Relaxed structures from a DFT study of Hf in place of Nb at the 180° domain wall on (11-20) in R3c LiNbO3

They can include metastable forms and reference structures, such as a clean host or a free molecule. Learned potentials proposed many of the starting structures, and made any amorphous part.

The defect with the wall at one place (HfLi44Nb43O132, charge -1), relaxed in r2SCAN+rVV10:
220
Lattice="9.2254 2.9541 0 -9.2254 5.9081 0 4.6119 1.4767 28.1051" pbc="T T T"
O -1.594 2.271 0.307
O 3.038 4.9 0.347
O -6.208 5.224 0.306
O -1.573 7.854 0.346
O 3.129 2.052 0.629
O -1.485 5.007 0.626
Nb -0.527 6.492 1.249
Nb -2.824 3.51 1.305
Nb 4.083 3.541 1.252
Li 0.175 3.567 1.331
Li 7.041 3.58 1.296
Nb -7.455 6.472 1.284
Li -4.449 6.525 1.338
Li 2.427 6.538 1.298
O 5.45 4.99 1.973
O 0.836 7.947 1.968
O 5.439 2.276 2.214
O 0.825 5.229 2.213
O 0.864 1.94 2.276
O -3.748 4.891 2.276
O -1.436 3.402 2.832
O -6.052 6.354 2.828
O 3.164 3.755 2.927
O -1.448 6.71 2.927
O 7.77 3.515 3.161
O 3.157 6.467 3.161
Nb -0.536 2.041 3.827
Li 2.466 2.076 3.808
Nb -5.155 5.002 3.818
Li -2.147 5.032 3.815
Nb 1.761 4.998 3.844
Nb -2.847 7.948 3.842
Li 0.133 7.942 3.849
Li 4.742 4.991 3.85
O 0.86 3.499 4.513
O -3.752 6.452 4.512
O 0.86 0.78 4.742
O -3.753 3.733 4.743
O 5.503 3.403 4.832
O 0.89 6.357 4.83
O 3.196 4.879 5.385
O -1.417 7.833 5.384
O -1.446 2.256 5.477
O -6.059 5.212 5.476
O 3.166 2.021 5.704
O -1.447 4.974 5.706
Nb -2.846 3.515 6.387
Nb 4.07 3.515 6.378
Li 7.051 3.505 6.372
Li 0.163 3.558 6.403
Nb -7.453 6.467 6.389
Li -4.444 6.509 6.405
Nb -0.55 6.47 6.388
Li 2.437 6.463 6.368
O 5.462 4.992 7.06
O 0.849 7.946 7.056
O 5.468 2.282 7.29
O 0.857 5.236 7.288
O 0.87 1.923 7.387
O -3.742 4.878 7.388
O -1.441 3.414 7.945
O -6.054 6.368 7.943
O 3.127 3.751 8.002
O -1.486 6.709 8.002
O 3.145 6.468 8.245
O 7.753 3.514 8.25
Nb -0.516 2.036 8.907
Li 2.483 2.093 8.884
Nb -5.129 4.989 8.91
Li -2.138 5.056 8.88
Li 4.726 5.051 8.933
Li 0.103 8.01 8.919
Nb 6.37 2.084 8.987
Nb 1.778 5.017 8.971
O 0.823 3.528 9.591
O -3.791 6.482 9.589
O 5.327 3.421 9.883
O 9.941 3.741 9.911
O 0.728 6.379 9.866
O 5.329 6.696 9.913
O 3.063 4.871 10.494
O 7.661 5.179 10.543
O -1.552 7.819 10.496
O 3.047 8.132 10.542
O 2.949 2.118 10.828
O -1.66 5.073 10.823
Li 8.274 3.541 11.501
Nb -2.599 3.579 11.46
Nb -7.216 6.533 11.462
Li -3.308 6.502 11.539
Nb -0.308 6.549 11.509
Li 3.663 6.5 11.503
Li 1.301 3.546 11.55
Nb 4.276 3.606 11.554
O 5.249 5.094 12.167
O 0.634 8.039 12.164
O 0.649 1.886 12.413
O -3.96 4.846 12.411
O 5.221 2.231 12.464
O 0.612 5.181 12.455
O 2.901 3.734 13.022
O -1.701 6.674 13.017
O -1.686 3.365 13.13
O -6.302 6.319 13.131
O 7.549 3.611 13.36
O 2.937 6.571 13.367
Li 3.609 2.092 14.025
Li -0.989 5.054 14.029
Li 5.963 5.083 14.046
Nb -2.582 8.03 14.042
Nb 4.343 8.019 14.048
Nb 1.99 5.119 14.07
Nb 8.952 5.063 14.051
Li 1.325 8.027 14.056
O 0.626 3.609 14.705
O -3.991 6.578 14.704
O 5.236 3.394 14.923
O 0.609 6.319 14.925
O 9.835 3.718 15.042
O 5.218 6.675 15.037
O 7.529 5.177 15.606
O 2.921 8.134 15.607
O 2.925 4.851 15.676
O -1.678 7.819 15.661
O 2.93 2.139 15.917
O -1.684 5.079 15.891
Li 1.369 3.565 16.589
Nb 4.36 3.57 16.592
Li 8.26 3.575 16.597
Li -3.253 6.508 16.59
Li 3.649 6.518 16.61
Nb 6.668 6.535 16.597
Nb 2.052 9.484 16.595
Nb -0.284 6.518 16.669
O 5.232 5.093 17.254
O 0.633 8.049 17.253
O 5.222 2.214 17.54
O 9.889 4.873 17.501
O 5.232 7.803 17.506
O 0.672 5.178 17.555
O -1.641 6.593 18.099
O 2.948 3.702 18.165
O 7.544 6.367 18.243
O 2.927 9.277 18.249
O 7.581 3.708 18.475
O 2.92 6.562 18.52
Nb 8.951 4.995 19.126
Li 5.973 5.051 19.144
Li 3.615 2.077 19.164
Li -0.954 5.022 19.17
Nb 2.038 5.007 19.173
Hf -2.609 7.999 19.161
Li 1.375 7.985 19.154
Nb 4.351 7.977 19.16
O 0.607 3.634 19.793
O -4.02 6.541 19.847
O 5.209 3.416 20.073
O 0.631 6.337 20.069
O 9.869 3.715 20.16
O 5.238 6.651 20.163
O 2.928 8.14 20.745
O 2.919 4.855 20.825
O 7.558 5.193 20.753
O -1.648 7.791 20.907
O 2.925 2.14 21.062
O -1.681 5.081 21.069
Li 1.295 3.582 21.706
Nb 4.351 3.578 21.728
Li 8.263 3.567 21.733
Li -3.254 6.524 21.734
Li 3.654 6.522 21.724
Nb 6.667 6.521 21.719
Nb -0.28 6.588 21.689
Nb 2.053 9.479 21.724
O 5.229 5.096 22.401
O 0.655 8.051 22.413
O 9.843 4.853 22.645
O 5.232 7.811 22.646
O 5.226 2.23 22.717
O 0.597 5.195 22.735
O 2.911 3.717 23.28
O -1.692 6.658 23.319
O 7.538 6.334 23.392
O 2.942 9.306 23.388
O 7.539 3.62 23.62
O 2.93 6.581 23.616
Nb 2.005 5.071 24.227
Li 3.66 2.127 24.277
Li 5.933 5.038 24.293
Li -0.95 5.074 24.259
Nb 8.944 5.073 24.282
Nb -2.571 8.008 24.273
Li 1.324 7.996 24.305
Nb 4.336 8.032 24.279
O 0.625 3.606 24.957
O -3.983 6.568 24.959
O 5.228 3.367 25.188
O 0.624 6.328 25.203
O 9.833 3.716 25.298
O 5.223 6.675 25.295
O 2.941 4.836 25.897
O 7.535 5.185 25.86
O -1.66 7.805 25.921
O 2.921 8.142 25.853
O 12.167 5.084 26.155
O 7.558 8.042 26.157
Li 1.35 3.551 26.81
Nb 4.295 3.609 26.833
Li 8.223 3.551 26.787
Nb 11.224 3.6 26.813
Li -3.264 6.505 26.819
Li 3.59 6.5 26.771
Nb 6.613 6.557 26.81
Nb -0.296 6.54 26.86
O 5.255 5.081 27.49
O 0.649 8.028 27.501
O 5.338 2.237 27.776
O 9.982 4.863 27.822
O 0.734 5.179 27.784
O 5.372 7.82 27.823

The defect with the wall at one place (HfLi44Nb43O132, charge -1), relaxed in r2SCAN+rVV10:
220
Lattice="9.2254 2.9541 0 -9.2254 5.9081 0 4.6119 1.4767 28.1051" pbc="T T T"
O -1.563 2.252 0.283
O 3.073 4.892 0.321
O -6.175 5.207 0.282
O -1.533 7.834 0.329
O 3.158 2.044 0.603
O -1.448 4.991 0.614
Nb 4.105 3.531 1.244
Nb -2.804 3.514 1.296
Li 0.217 3.573 1.333
Li 7.072 3.565 1.286
Nb -7.417 6.471 1.293
Li -4.413 6.521 1.318
Nb -0.489 6.463 1.272
Li 2.457 6.519 1.295
O 5.475 4.984 1.949
O 0.867 7.941 1.95
O 5.467 2.267 2.184
O -3.726 4.887 2.244
O 0.865 5.235 2.208
O 0.887 1.93 2.251
O -1.415 3.397 2.81
O -6.025 6.355 2.805
O 3.184 3.744 2.902
O -1.42 6.704 2.918
O 7.791 3.503 3.145
O 3.183 6.465 3.149
Nb -0.528 2.038 3.825
Li 2.482 2.075 3.8
Nb 6.379 2.063 3.833
Nb -5.136 4.998 3.822
Li -2.125 5.034 3.811
Li 4.756 4.997 3.845
Li 0.146 7.944 3.827
Nb 1.802 4.999 3.877
O 0.878 3.489 4.489
O -3.731 6.452 4.484
O 0.867 0.765 4.715
O -3.73 3.738 4.711
O 5.5 3.415 4.786
O 0.897 6.354 4.825
O 3.21 4.876 5.37
O -1.419 7.842 5.387
O -1.424 2.259 5.458
O -6.036 5.217 5.458
O 3.153 2.019 5.691
O -1.422 4.975 5.702
Nb 1.754 0.592 6.38
Li 0.154 3.548 6.381
Nb 4.087 3.484 6.415
Li 7.062 3.548 6.369
Nb -2.86 3.551 6.385
Li -4.455 6.503 6.373
Nb -0.543 6.492 6.376
Li 2.514 6.487 6.398
O 5.488 4.991 7.035
O 0.881 7.932 7.043
O 5.455 2.279 7.197
O 0.887 5.215 7.279
O 0.879 1.931 7.359
O -3.752 4.878 7.351
O -1.432 3.42 7.941
O -6.063 6.354 7.944
O 3.176 3.733 8.035
O -1.402 6.654 8.031
O 7.826 3.528 8.257
O 3.198 6.436 8.31
Nb -0.545 2.093 8.944
Li 2.431 2.084 8.949
Hf 6.414 2.07 8.942
Li 4.762 5.046 8.933
Nb 1.768 5.062 8.932
Li 0.19 7.992 8.94
Li -2.168 5.018 8.96
Nb -5.146 5.074 8.978
O 0.886 3.508 9.584
O -3.777 6.363 9.629
O 10.103 3.746 9.856
O 0.857 6.367 9.94
O 5.487 6.657 9.861
O 5.446 3.476 10.005
O 3.134 4.892 10.549
O 7.799 5.221 10.597
O -1.417 7.856 10.564
O 3.142 8.15 10.603
O -1.427 4.977 10.85
O 3.171 2.021 10.852
Nb 4.089 3.551 11.435
Nb 10.978 3.539 11.509
Li 0.157 3.551 11.495
Li 7.057 3.561 11.515
Li -4.454 6.495 11.506
Nb -0.555 6.499 11.512
Li 2.434 6.504 11.516
Nb 6.363 6.488 11.507
O 5.489 4.99 12.213
O 0.875 7.929 12.187
O 5.482 2.251 12.444
O 0.879 5.218 12.427
O 0.883 1.934 12.497
O -3.724 4.892 12.499
O -1.413 3.394 13.068
O -6.031 6.35 13.062
O 3.196 3.75 13.179
O -1.433 6.675 13.18
O 7.795 3.491 13.399
O 3.179 6.46 13.397
Li 2.481 2.042 14.047
Nb 1.813 4.95 14.034
Li -2.158 4.985 14.059
Li 4.793 5.014 14.074
Nb 8.687 5.003 14.056
Nb -2.838 7.946 14.063
Li 0.197 7.976 14.079
Nb 4.078 7.959 14.053
O 0.868 3.498 14.737
O -3.745 6.458 14.745
O 10.106 3.751 14.973
O 5.49 6.705 14.975
O 5.507 3.396 15.088
O 0.903 6.336 15.081
O 3.193 4.888 15.649
O -1.415 7.838 15.639
O 7.764 5.222 15.693
O 3.155 8.183 15.691
O 3.171 2.031 15.94
O -1.444 4.975 15.936
Nb 4.114 3.52 16.595
Nb 11.022 3.536 16.642
Li 0.141 3.569 16.601
Li 7.113 3.565 16.566
Li -4.468 6.529 16.603
Nb -0.471 6.462 16.55
Li 2.504 6.521 16.554
Nb 6.405 6.49 16.644
O 5.464 4.997 17.281
O 0.855 7.952 17.275
O 5.357 2.252 17.608
O 9.984 4.893 17.562
O 0.742 5.2 17.609
O 5.369 7.845 17.561
O 3.077 3.691 18.238
O 7.701 6.329 18.191
O -1.524 6.65 18.221
O 3.089 9.284 18.193
O 7.595 3.589 18.516
O 2.98 6.543 18.515
Nb 2.027 5.051 19.134
Nb -2.566 7.985 19.118
Li 3.701 2.059 19.186
Li -0.922 5.018 19.171
Li 5.944 5.013 19.224
Nb 8.935 5.079 19.193
Li 1.324 7.975 19.219
Nb 4.321 8.032 19.196
O 0.659 3.603 19.858
O -3.948 6.556 19.853
O 5.29 3.361 20.102
O 0.678 6.319 20.102
O 9.86 3.703 20.161
O 5.246 6.656 20.16
O 7.548 5.193 20.716
O 2.936 8.148 20.718
O 2.948 4.835 20.816
O -1.663 7.789 20.813
O 2.955 2.125 21.048
O -1.657 5.078 21.045
Li 1.369 3.607 21.736
Nb 4.356 3.599 21.717
Li 8.249 3.562 21.7
Li 3.641 6.512 21.702
Li -3.246 6.564 21.732
Nb -0.264 6.554 21.726
Nb 6.652 6.554 21.718
Nb 2.035 9.51 21.716
O 5.252 5.097 22.399
O 0.64 8.049 22.401
O 9.864 4.858 22.629
O 5.251 7.815 22.627
O 5.223 2.237 22.72
O 0.61 5.191 22.719
O 2.915 3.713 23.274
O -1.697 6.668 23.272
O 7.559 6.337 23.362
O 2.946 9.291 23.363
O 7.558 3.619 23.593
O 2.946 6.573 23.592
Li 3.674 2.129 24.256
Li 5.952 5.038 24.29
Li -0.935 5.08 24.255
Nb 2.045 5.073 24.261
Nb 8.96 5.068 24.286
Nb -2.572 8.029 24.263
Li 1.339 7.994 24.298
Nb 4.342 8.029 24.277
O 0.649 3.603 24.943
O -3.965 6.556 24.943
O 5.254 3.361 25.177
O 0.641 6.315 25.177
O 9.858 3.716 25.277
O 5.243 6.669 25.273
O 7.554 5.179 25.829
O 2.942 8.131 25.829
O 2.981 4.842 25.891
O -1.633 7.795 25.89
O 12.196 5.077 26.138
O 7.582 8.035 26.131
Li 1.378 3.533 26.805
Li 8.255 3.545 26.768
Li -3.235 6.491 26.809
Li 3.633 6.502 26.773
Nb 6.631 6.561 26.801
Nb 2.035 9.506 26.821
Nb 4.334 3.577 26.856
Nb -0.276 6.529 26.854
O 5.291 5.064 27.478
O 0.677 8.019 27.475
O 5.381 2.217 27.758
O 10.015 4.848 27.798
O 0.771 5.171 27.757
O 5.4 7.8 27.798

The defect with the wall at one place (HfLi44Nb43O132, charge -1), relaxed in r2SCAN+rVV10:
220
Lattice="9.2254 2.9541 0 -9.2254 5.9081 0 4.6119 1.4767 28.1051" pbc="T T T"
O -1.585 2.253 0.291
O 3.05 4.89 0.334
O -6.197 5.208 0.292
O -1.563 7.843 0.334
O 3.142 2.041 0.617
O -1.47 4.994 0.619
Nb 4.093 3.528 1.249
Nb -2.816 3.51 1.307
Li 0.187 3.569 1.335
Li 7.047 3.566 1.295
Nb -7.428 6.464 1.305
Li -4.424 6.522 1.333
Nb -0.521 6.482 1.252
Li 2.434 6.521 1.294
O 5.458 4.984 1.961
O 0.846 7.939 1.96
O 5.453 2.271 2.202
O 0.841 5.227 2.204
O 0.874 1.931 2.261
O -3.738 4.886 2.261
O -1.425 3.388 2.818
O -6.039 6.345 2.819
O 3.169 3.743 2.915
O -1.442 6.697 2.916
O 3.17 6.459 3.15
O 7.784 3.503 3.15
Nb -0.527 2.026 3.83
Li 2.48 2.066 3.817
Nb -5.143 4.983 3.83
Li -2.136 5.022 3.811
Nb 1.774 4.992 3.845
Li 4.75 4.982 3.85
Nb -2.844 7.95 3.845
Li 0.138 7.94 3.847
O 0.864 3.494 4.502
O -3.749 6.447 4.502
O 0.872 0.78 4.733
O -3.741 3.732 4.728
O 5.511 3.4 4.816
O 0.896 6.355 4.818
O 3.204 4.871 5.369
O -1.409 7.825 5.371
O -1.445 2.247 5.466
O -6.058 5.197 5.466
O 3.175 2.01 5.697
O -1.439 4.968 5.694
Nb -2.839 3.515 6.389
Nb 4.068 3.505 6.393
Li 7.053 3.498 6.37
Li 0.177 3.556 6.404
Li 2.444 6.445 6.37
Nb -7.45 6.469 6.399
Li -4.441 6.515 6.404
Nb -0.536 6.46 6.378
O 5.462 4.993 7.045
O 0.85 7.943 7.051
O 5.48 2.288 7.278
O 0.862 5.233 7.273
O 0.87 1.921 7.377
O -3.743 4.876 7.373
O -1.441 3.409 7.932
O -6.054 6.362 7.934
O 3.132 3.749 7.991
O -1.487 6.703 7.988
O 7.766 3.514 8.24
O 3.144 6.462 8.244
Nb -0.514 2.038 8.916
Li 2.479 2.107 8.881
Nb -5.121 4.979 8.914
Li -2.124 5.046 8.875
Li 4.712 5.055 8.914
Li 0.115 8.005 8.937
Nb 6.402 2.07 8.977
Nb 1.751 5.055 8.993
O 0.825 3.523 9.573
O -3.79 6.484 9.574
O 5.347 3.432 9.857
O 9.948 3.743 9.907
O 0.715 6.373 9.858
O 5.331 6.7 9.899
O 3.056 4.854 10.494
O 7.662 5.174 10.541
O -1.548 7.82 10.485
O 3.054 8.129 10.54
O 2.958 2.118 10.818
O -1.651 5.06 10.795
Li 1.34 3.546 11.518
Li 8.264 3.54 11.511
Nb -2.587 3.586 11.468
Nb 4.316 3.592 11.508
Nb -7.21 6.533 11.457
Li -3.31 6.485 11.521
Li 3.643 6.482 11.522
Nb -0.337 6.544 11.584
O 5.25 5.09 12.154
O 0.646 8.047 12.154
O 0.691 1.906 12.408
O 5.223 2.21 12.421
O -3.966 4.838 12.412
O 0.671 5.18 12.434
O 2.941 3.711 13.038
O -1.655 6.602 12.999
O -1.687 3.399 13.127
O -6.302 6.304 13.132
O 7.59 3.698 13.359
O 2.928 6.555 13.404
Li 3.578 2.065 14.041
Nb 8.936 5.005 14.017
Li 5.974 5.085 14.035
Li 1.378 8.016 14.042
Hf 6.588 2.118 14.062
Li -0.978 5.004 14.059
Nb 2.012 5.031 14.058
Nb 4.334 7.998 14.05
O 0.597 3.642 14.679
O -4.033 6.555 14.742
O 0.628 6.349 14.95
O 5.201 3.439 14.957
O 9.859 3.727 15.053
O 5.224 6.666 15.056
O 7.545 5.192 15.637
O 2.916 8.139 15.632
O 2.9 4.853 15.707
O -1.662 7.791 15.797
O 2.924 2.144 15.947
O -1.682 5.084 15.956
Li 1.285 3.596 16.589
Nb 4.34 3.584 16.616
Li 8.253 3.566 16.62
Li -3.258 6.533 16.62
Li 3.642 6.523 16.605
Nb 6.658 6.526 16.604
Nb -0.284 6.589 16.579
Nb 2.048 9.485 16.613
O 5.211 5.106 17.286
O 0.64 8.061 17.296
O 9.842 4.868 17.526
O 5.232 7.827 17.528
O 5.222 2.244 17.605
O 0.592 5.211 17.623
O 2.907 3.717 18.175
O -1.693 6.659 18.216
O 7.521 6.331 18.274
O 2.926 9.305 18.274
O 7.531 3.623 18.515
O 2.923 6.586 18.509
Li -0.964 5.053 19.145
Nb 2.013 5.064 19.131
Li 3.642 2.107 19.168
Li 5.942 5.059 19.168
Nb 8.954 5.061 19.167
Nb -2.572 8.002 19.167
Li 1.335 8.016 19.176
Nb 4.347 8.018 19.165
O 0.6 3.625 19.84
O -4.007 6.586 19.844
O 5.215 3.395 20.074
O 0.612 6.358 20.088
O 9.827 3.719 20.171
O 5.217 6.677 20.169
O 7.522 5.196 20.748
O 2.909 8.152 20.744
O 2.901 4.859 20.804
O -1.702 7.828 20.831
O 2.909 2.144 21.06
O -1.7 5.101 21.06
Li 1.336 3.594 21.72
Nb 4.327 3.599 21.713
Li 8.25 3.582 21.721
Li -3.285 6.546 21.735
Nb -0.278 6.544 21.726
Li 3.627 6.527 21.708
Nb 6.645 6.539 21.72
Nb 2.03 9.49 21.722
O 5.215 5.11 22.393
O 0.607 8.059 22.402
O 9.831 4.866 22.642
O 5.22 7.822 22.641
O 5.203 2.25 22.712
O 0.593 5.195 22.716
O 2.894 3.727 23.276
O -1.72 6.679 23.278
O 7.532 6.349 23.383
O 2.92 9.303 23.383
O 7.529 3.631 23.608
O 2.917 6.583 23.606
Li 3.65 2.137 24.261
Li 5.921 5.043 24.289
Li -0.965 5.088 24.266
Nb 2.026 5.075 24.273
Nb 8.938 5.08 24.282
Nb -2.591 8.031 24.269
Li 1.31 7.997 24.293
Nb 4.325 8.033 24.28
O -3.988 6.567 24.95
O 0.627 3.613 24.952
O 5.226 3.367 25.183
O 0.614 6.32 25.182
O 9.834 3.722 25.287
O 5.221 6.675 25.286
O 7.532 5.181 25.847
O 2.919 8.134 25.846
O 2.959 4.845 25.901
O -1.656 7.798 25.898
O 12.172 5.084 26.145
O 7.559 8.039 26.146
Li 1.361 3.539 26.814
Li 8.23 3.544 26.774
Nb 11.229 3.6 26.807
Li -3.252 6.493 26.811
Li 3.618 6.5 26.777
Nb 6.615 6.555 26.807
Nb 4.32 3.575 26.863
Nb -0.294 6.53 26.861
O 5.266 5.068 27.487
O 0.652 8.023 27.486
O 5.363 2.221 27.771
O 9.991 4.856 27.811
O 0.75 5.176 27.771
O 5.378 7.809 27.81

The defect with the wall at one place (HfLi44Nb43O132, charge -1), relaxed in r2SCAN+rVV10:
220
Lattice="9.2254 2.9541 0 -9.2254 5.9081 0 4.6119 1.4767 28.1051" pbc="T T T"
O -1.582 2.253 0.29
O 3.047 4.891 0.336
O -6.194 5.207 0.29
O -1.567 7.846 0.336
O 3.146 2.042 0.619
O -1.467 4.997 0.619
Nb 4.091 3.535 1.246
Nb -0.524 6.491 1.245
Nb -2.811 3.512 1.31
Li 0.183 3.569 1.334
Li 7.047 3.571 1.296
Nb -7.424 6.465 1.31
Li -4.427 6.524 1.334
Li 2.434 6.525 1.293
O 5.464 4.982 1.96
O 0.851 7.936 1.96
O 5.452 2.27 2.208
O 0.839 5.224 2.206
O 0.88 1.933 2.254
O -3.732 4.887 2.255
O -1.419 3.387 2.814
O -6.032 6.342 2.814
O 3.181 3.746 2.924
O -1.432 6.699 2.923
O 7.788 3.497 3.154
O 3.173 6.452 3.152
Nb -0.522 2.024 3.832
Li 2.493 2.067 3.819
Nb -5.136 4.979 3.831
Li -2.12 5.021 3.818
Nb 1.771 4.992 3.835
Li 4.764 4.978 3.844
Nb -2.84 7.946 3.839
Li 0.15 7.933 3.847
O 0.876 3.488 4.499
O -3.737 6.44 4.499
O 0.883 0.77 4.722
O -3.73 3.722 4.719
O 5.516 3.39 4.829
O 0.901 6.344 4.829
O 3.203 4.873 5.39
O -1.408 7.821 5.393
O -1.431 2.243 5.457
O -6.043 5.195 5.457
O 3.194 2.011 5.703
O -1.419 4.965 5.706
Nb 1.772 0.578 6.397
Nb -2.843 3.531 6.392
Li 0.163 3.545 6.401
Nb 4.072 3.524 6.388
Li 7.072 3.521 6.373
Li -4.459 6.495 6.396
Nb -0.533 6.472 6.392
Li 2.454 6.471 6.377
O 5.489 4.975 7.047
O 0.876 7.931 7.049
O 5.5 2.257 7.287
O 0.888 5.217 7.291
O 0.888 1.925 7.354
O -3.724 4.881 7.35
O -1.415 3.387 7.917
O -6.025 6.341 7.917
O 3.174 3.711 8.022
O -1.438 6.672 8.031
O 3.188 6.442 8.249
O 7.798 3.488 8.254
Nb -0.541 2.036 8.941
Li 2.45 2.034 8.922
Nb 6.386 2.05 8.946
Nb -5.148 4.982 8.94
Li -2.153 4.982 8.933
Nb 1.772 5.009 8.968
Li 4.78 5.042 8.962
Li 0.167 7.982 8.96
O 0.849 3.504 9.593
O -3.765 6.471 9.594
O 10.089 3.755 9.829
O 5.487 6.731 9.827
O 5.484 3.414 9.915
O 0.879 6.359 9.925
O 3.177 4.887 10.479
O 7.739 5.22 10.549
O -1.442 7.841 10.498
O 3.133 8.174 10.552
O 3.139 2.032 10.79
O -1.448 4.978 10.788
Nb 4.11 3.496 11.47
Nb 11.012 3.542 11.516
Li 0.148 3.6 11.469
Li 7.086 3.566 11.458
Li -4.488 6.537 11.459
Nb -0.539 6.474 11.504
Li 2.454 6.494 11.475
Nb 6.408 6.511 11.534
O 5.434 5.021 12.125
O 0.827 7.961 12.131
O 0.754 1.958 12.412
O 5.331 2.27 12.395
O -3.889 4.906 12.426
O 0.778 5.228 12.433
O -1.554 3.407 13.047
O 3.064 3.697 13.102
O -6.176 6.329 13.058
O -1.511 6.585 13.104
O 7.604 3.666 13.368
O 2.937 6.551 13.435
Nb 1.973 4.999 14.03
Nb 8.886 4.987 14.023
Li 3.601 2.04 14.083
Li -0.947 4.97 14.097
Li 5.921 5.024 14.078
Hf -2.653 7.972 14.056
Li 1.341 7.951 14.084
Nb 4.289 7.991 14.062
O 0.621 3.623 14.683
O -4.029 6.54 14.76
O 5.233 3.411 14.987
O 9.866 3.714 15.039
O 0.658 6.322 14.995
O 5.24 6.656 15.038
O 7.551 5.203 15.61
O 2.917 8.147 15.615
O 2.909 4.83 15.714
O -1.655 7.787 15.813
O 2.933 2.132 15.954
O -1.672 5.079 15.958
Li 1.293 3.615 16.588
Nb 4.328 3.606 16.613
Li 8.236 3.565 16.621
Li 3.61 6.506 16.595
Nb 6.646 6.541 16.604
Li -3.277 6.553 16.635
Nb -0.289 6.597 16.596
Nb 2.034 9.498 16.617
O 5.218 5.113 17.289
O 0.646 8.062 17.309
O 9.841 4.868 17.518
O 5.235 7.826 17.521
O 5.209 2.252 17.627
O 0.586 5.206 17.646
O 2.903 3.71 18.19
O -1.701 6.652 18.225
O 7.523 6.325 18.264
O 2.927 9.298 18.268
O 7.533 3.622 18.514
O 2.925 6.581 18.509
Li -0.961 5.049 19.146
Nb 2.01 5.062 19.132
Li 3.65 2.106 19.16
Li 5.944 5.058 19.166
Nb 8.953 5.06 19.169
Nb -2.582 8.005 19.161
Li 1.339 8.013 19.181
Nb 4.344 8.015 19.164
O 0.595 3.62 19.847
O -4.013 6.58 19.846
O 5.218 3.4 20.082
O 0.613 6.36 20.094
O 9.829 3.719 20.167
O 5.218 6.676 20.166
O 7.522 5.196 20.744
O 2.909 8.151 20.741
O 2.895 4.858 20.812
O -1.71 7.826 20.831
O 2.911 2.141 21.059
O -1.7 5.098 21.06
Li 1.335 3.6 21.724
Nb 4.322 3.601 21.715
Li 8.243 3.578 21.72
Nb -0.283 6.548 21.725
Li 3.62 6.524 21.709
Nb 6.643 6.538 21.72
Li -3.286 6.552 21.734
Nb 2.031 9.49 21.721
O 5.213 5.113 22.395
O 0.604 8.063 22.402
O 9.833 4.867 22.641
O 5.221 7.823 22.641
O 5.198 2.252 22.716
O 0.588 5.199 22.72
O 2.889 3.726 23.279
O -1.725 6.679 23.28
O 7.532 6.348 23.383
O 2.92 9.302 23.383
O 7.529 3.632 23.609
O 2.917 6.584 23.608
Li 3.651 2.14 24.261
Nb 6.633 2.124 24.271
Li 5.917 5.042 24.288
Li -0.964 5.093 24.265
Nb 2.024 5.077 24.275
Nb 8.937 5.083 24.279
Li 1.305 7.995 24.291
Nb 4.325 8.035 24.278
O 0.625 3.612 24.954
O -3.989 6.567 24.952
O 5.226 3.368 25.183
O 0.614 6.321 25.183
O 9.834 3.723 25.288
O 5.221 6.676 25.287
O 7.533 5.181 25.849
O 2.92 8.135 25.849
O 2.959 4.845 25.901
O -1.655 7.798 25.898
O 12.173 5.084 26.146
O 7.56 8.038 26.147
Li 1.365 3.541 26.816
Li 8.227 3.542 26.775
Nb 11.226 3.602 26.801
Li -3.247 6.495 26.813
Li 3.616 6.498 26.776
Nb 6.613 6.555 26.803
Nb 4.322 3.574 26.866
Nb -0.291 6.529 26.865
O 5.267 5.07 27.487
O 0.653 8.025 27.486
O 5.367 2.221 27.771
O 9.992 4.858 27.814
O 0.754 5.176 27.771
O 5.379 7.811 27.814
